Relaxed surfaces of PbS (Cmcm)

Miller indices refer to the conventional cell with roughly a = 4.2 Å, b = 12.0 Å, c = 4.3 Å. A slab's termination, or an adsorbate's site, needn't be the most stable one. Unless it was free, the lattice is the bulk crystal's, which may come from another functional.

A (010) slab (4 Pb and 4 S atoms), relaxed in r2SCAN:
8
Lattice="4.0781 0 0 0 4.2068 0 0 0 23.0257" pbc="T T F"
Pb 0 3.155 7.013
S 2.039 1.052 7.29
S 0 3.155 9.686
Pb 2.039 1.052 9.965
Pb 2.039 3.155 13.061
S 0 1.052 13.339
S 2.039 3.155 15.736
Pb 0 1.052 16.013

A (010) slab with H added as an adsorbate (1 H, 16 Pb and 16 S atoms, net moment 1 μB), relaxed in r2SCAN with the first 16 atoms held:
33
Lattice="0 8.4136 0 -8.1562 -4.2068 0 0 0 23.0257" pbc="T T F"
Pb -4.078 -1.052 5.763
Pb -4.078 3.155 5.763
Pb 0 3.155 5.763
Pb 0 7.362 5.763
S -6.117 -3.155 6.04
S -6.117 1.052 6.04
S -2.039 1.052 6.04
S -2.039 5.258 6.04
S -4.078 -1.052 8.436
S -4.078 3.155 8.436
S 0 3.155 8.436
S 0 7.362 8.436
Pb -6.117 -3.155 8.715
Pb -6.117 1.052 8.715
Pb -2.039 1.052 8.715
Pb -2.039 5.258 8.715
Pb -6.139 -1.052 11.672
Pb -2.068 -1.052 11.878
Pb -6.144 3.156 11.893
Pb -2.06 3.155 11.878
S -8.15 -3.12 12.272
S -8.151 1.017 12.272
S -4.12 1.017 12.274
S -4.12 5.293 12.275
S -2.067 -1.052 14.575
S -6.133 3.155 14.591
S -2.047 3.155 14.575
S -6.134 -1.052 14.923
Pb -0.061 0.981 14.92
Pb -4.053 1.122 14.921
Pb -4.053 5.188 14.922
Pb -0.06 5.329 14.919
H -6.134 -1.052 16.284

A (010) slab with H added as an adsorbate (1 H, 16 Pb and 16 S atoms, net moment 1 μB), relaxed in r2SCAN with the first 16 atoms held:
33
Lattice="0 8.4136 0 -8.1562 -4.2068 0 0 0 23.0257" pbc="T T F"
Pb -4.078 -1.052 5.763
Pb -4.078 3.155 5.763
Pb 0 3.155 5.763
Pb 0 7.362 5.763
S -6.117 -3.155 6.04
S -6.117 1.052 6.04
S -2.039 1.052 6.04
S -2.039 5.258 6.04
S -4.078 -1.052 8.436
S -4.078 3.155 8.436
S 0 3.155 8.436
S 0 7.362 8.436
Pb -6.117 -3.155 8.715
Pb -6.117 1.052 8.715
Pb -2.039 1.052 8.715
Pb -2.039 5.258 8.715
S -4.116 5.252 11.744
Pb -6.181 -1.015 11.896
Pb -2.06 -1.014 11.896
Pb -6.189 3.12 11.892
Pb -2.052 3.119 11.891
S -4.115 1.047 12.212
S -0.034 1.045 12.228
S -0.043 5.252 12.23
H -4.121 5.244 13.154
S -6.107 -1.128 14.582
S -6.112 3.221 14.578
S -2.124 3.221 14.576
S -2.129 7.285 14.581
Pb -4.118 1.075 14.882
Pb -0.026 1.07 14.897
Pb -0.06 5.276 14.899
Pb -4.123 5.285 15.402

A (010) slab with H added as an adsorbate (1 H, 16 Pb and 16 S atoms, net moment 1 μB), relaxed in r2SCAN with the first 16 atoms held:
33
Lattice="0 8.4136 0 -8.1562 -4.2068 0 0 0 23.0257" pbc="T T F"
Pb -4.078 -1.052 5.763
Pb -4.078 3.155 5.763
Pb 0 3.155 5.763
Pb 0 7.362 5.763
S -6.117 -3.155 6.04
S -6.117 1.052 6.04
S -2.039 1.052 6.04
S -2.039 5.258 6.04
S -4.078 -1.052 8.436
S -4.078 3.155 8.436
S 0 3.155 8.436
S 0 7.362 8.436
Pb -6.117 -3.155 8.715
Pb -6.117 1.052 8.715
Pb -2.039 1.052 8.715
Pb -2.039 5.258 8.715
Pb -6.024 -1.06 11.837
Pb -1.936 3.146 11.837
Pb -6.023 3.163 11.836
Pb -1.937 7.371 11.835
S -8.067 -3.156 11.936
S -3.983 5.259 12.149
S -8.064 1.052 12.152
S -3.987 1.052 12.151
S -6.05 -1.099 14.53
S -1.913 3.107 14.529
S -6.049 3.203 14.528
S -1.914 7.411 14.528
Pb -8.067 -3.155 14.781
Pb -8.062 1.053 14.819
Pb -3.969 1.052 14.812
Pb -4.004 5.259 14.811
H -8.071 -3.167 16.688

A (010) slab with H added as an adsorbate (1 H, 16 Pb and 16 S atoms), relaxed in r2SCAN with the first 16 atoms held:
33
Lattice="0 8.4136 0 -8.1562 -4.2068 0 0 0 23.0257" pbc="T T F"
Pb -4.078 -1.052 5.763
Pb -4.078 3.155 5.763
Pb 0 3.155 5.763
Pb 0 7.362 5.763
S -6.117 -3.155 6.04
S -6.117 1.052 6.04
S -2.039 1.052 6.04
S -2.039 5.258 6.04
S -4.078 -1.052 8.436
S -4.078 3.155 8.436
S 0 3.155 8.436
S 0 7.362 8.436
Pb -6.117 -3.155 8.715
Pb -6.117 1.052 8.715
Pb -2.039 1.052 8.715
Pb -2.039 5.258 8.715
Pb -6.672 -0.835 11.813
Pb -6.672 2.938 11.813
Pb -2.468 -0.91 11.909
Pb -2.468 3.013 11.909
S -0.364 1.052 12.198
S -4.491 5.258 12.215
S -4.472 1.051 12.299
S -0.468 5.258 12.284
H -5.833 5.258 12.491
S -6.498 -1.052 14.548
S -6.498 3.155 14.548
S -2.435 -1.076 14.607
S -2.435 3.179 14.607
Pb -0.301 1.052 14.906
Pb -4.473 1.051 14.991
Pb -4.394 5.258 15.014
Pb -0.368 5.258 14.993

A (010) slab (16 Pb and 16 S atoms), relaxed in r2SCAN with the first 16 atoms held:
32
Lattice="0 8.4136 0 -8.1562 -4.2068 0 0 0 23.0257" pbc="T T F"
Pb -4.078 -1.052 5.763
Pb -4.078 3.155 5.763
Pb 0 3.155 5.763
Pb 0 7.362 5.763
S -6.117 -3.155 6.04
S -6.117 1.052 6.04
S -2.039 1.052 6.04
S -2.039 5.258 6.04
S -4.078 -1.052 8.436
S -4.078 3.155 8.436
S 0 3.155 8.436
S 0 7.362 8.436
Pb -6.117 -3.155 8.715
Pb -6.117 1.052 8.715
Pb -2.039 1.052 8.715
Pb -2.039 5.258 8.715
Pb -6.117 -1.052 11.823
Pb -6.111 3.156 11.83
Pb -2.039 3.155 11.839
Pb -2.032 7.362 11.84
S -8.149 -3.155 12.119
S -8.15 1.051 12.119
S -4.076 1.051 12.118
S -4.076 5.259 12.119
S -6.112 -1.052 14.499
S -6.113 3.155 14.504
S -2.034 3.155 14.513
S -2.034 7.361 14.514
Pb -8.15 -3.152 14.791
Pb -8.149 1.049 14.79
Pb -4.078 1.049 14.79
Pb -4.077 5.261 14.791

A (010) slab (4 Pb and 4 S atoms), relaxed in RPBE:
8
Lattice="4.0781 0 0 0 4.2068 0 0 0 23.0265" pbc="T T F"
Pb 0 3.155 5.88
S 2.039 1.052 6.167
S 0 3.155 8.603
Pb 2.039 1.052 8.889
Pb 2.039 3.155 14.137
S 0 1.052 14.424
S 2.039 3.155 16.86
Pb 0 1.052 17.146

A (010) slab with H added as an adsorbate (1 H, 8 Pb and 8 S atoms, net moment 0.1 μB), relaxed in RPBE with the first 8 atoms held:
17
Lattice="4.0781 4.2068 0 -4.0781 4.2068 0 0 0 23.0265" pbc="T T F"
Pb 0 3.155 4.63
Pb 0 7.362 4.63
S -2.039 5.258 4.917
S 2.039 5.258 4.917
S 0 3.155 7.353
S 0 7.362 7.353
Pb -2.039 5.258 7.639
Pb 2.039 5.258 7.639
S 0.034 1.358 12.313
Pb -2.039 3.427 12.38
Pb 2.104 3.431 12.375
S 0.033 5.48 12.488
H 0.039 1.38 13.736
S -2.053 3.404 15.155
S 2.117 3.405 15.15
Pb 0.031 5.44 15.278
Pb 0.03 0.898 16.107

A (010) slab with H added as an adsorbate (1 H, 8 Pb and 8 S atoms), relaxed in RPBE with the first 8 atoms held:
17
Lattice="4.0781 4.2068 0 -4.0781 4.2068 0 0 0 23.0265" pbc="T T F"
Pb 0 3.155 4.63
Pb 0 7.362 4.63
S -2.039 5.258 4.917
S 2.039 5.258 4.917
S 0 3.155 7.353
S 0 7.362 7.353
Pb -2.039 5.258 7.639
Pb 2.039 5.258 7.639
S 0.009 1.052 12.654
Pb -2.03 3.166 12.884
Pb 2.05 3.166 12.883
S 0.01 5.268 12.968
S -2.031 3.167 15.677
S 2.049 3.168 15.677
Pb 0.009 5.272 15.754
Pb 0.009 1.072 16.013
H 0.008 1.075 17.912

A (010) slab with H added as an adsorbate (1 H, 8 Pb and 8 S atoms, net moment 0.3 μB), relaxed in RPBE with the first 8 atoms held:
17
Lattice="4.0781 4.2068 0 -4.0781 4.2068 0 0 0 23.0265" pbc="T T F"
Pb 0 3.155 4.63
Pb 0 7.362 4.63
S -2.039 5.258 4.917
S 2.039 5.258 4.917
S 0 3.155 7.353
S 0 7.362 7.353
Pb -2.039 5.258 7.639
Pb 2.039 5.258 7.639
Pb -1.991 2.783 13.178
Pb 2.087 3.538 13.178
S 0.208 1.056 13.463
S -0.413 5.264 13.694
H -1.795 5.264 13.971
S -2.09 2.985 15.958
S 1.988 3.336 15.958
Pb 0.064 1.057 16.23
Pb 0.004 5.265 16.499

A (010) slab (8 Pb and 8 S atoms), relaxed in RPBE with the first 8 atoms held:
16
Lattice="4.0781 4.2068 0 -4.0781 4.2068 0 0 0 23.0265" pbc="T T F"
Pb 0 3.155 4.63
Pb 0 7.362 4.63
S -2.039 5.258 4.917
S 2.039 5.258 4.917
S 0 3.155 7.353
S 0 7.362 7.353
Pb -2.039 5.258 7.639
Pb 2.039 5.258 7.639
Pb -2.006 3.343 12.526
Pb 2.073 3.343 12.526
S 0.034 1.247 12.584
S 0.033 5.454 12.554
S -2.005 3.352 15.319
S 2.072 3.352 15.319
Pb 0.034 1.24 15.379
Pb 0.034 5.449 15.351

A (010) slab with CO added as an adsorbate (1 C, 1 O, 16 Pb and 16 S atoms), relaxed in r2SCAN with the first 16 atoms held:
34
Lattice="0 8.4136 0 -8.1562 -4.2068 0 0 0 23.0257" pbc="T T F"
Pb -4.078 -1.052 5.763
Pb -4.078 3.155 5.763
Pb 0 3.155 5.763
Pb 0 7.362 5.763
S -6.117 -3.155 6.04
S -6.117 1.052 6.04
S -2.039 1.052 6.04
S -2.039 5.258 6.04
S -4.078 -1.052 8.436
S -4.078 3.155 8.436
S 0 3.155 8.436
S 0 7.362 8.436
Pb -6.117 -3.155 8.715
Pb -6.117 1.052 8.715
Pb -2.039 1.052 8.715
Pb -2.039 5.258 8.715
Pb -2.077 -1.052 11.812
Pb -6.156 -1.048 11.829
Pb -6.156 3.156 11.828
Pb -2.076 3.159 11.823
S -4.105 1.055 12.11
S -0.027 1.055 12.109
S -4.103 5.263 12.105
S -0.03 5.263 12.109
S -6.146 -1.048 14.504
S -2.066 -1.047 14.483
S -6.144 3.16 14.502
S -2.068 3.16 14.497
Pb -4.115 1.055 14.781
Pb -0.031 1.057 14.779
Pb -4.108 5.253 14.779
Pb -0.045 5.257 14.788
C -2.25 6.478 17.65
O -2.528 -0.972 18.167
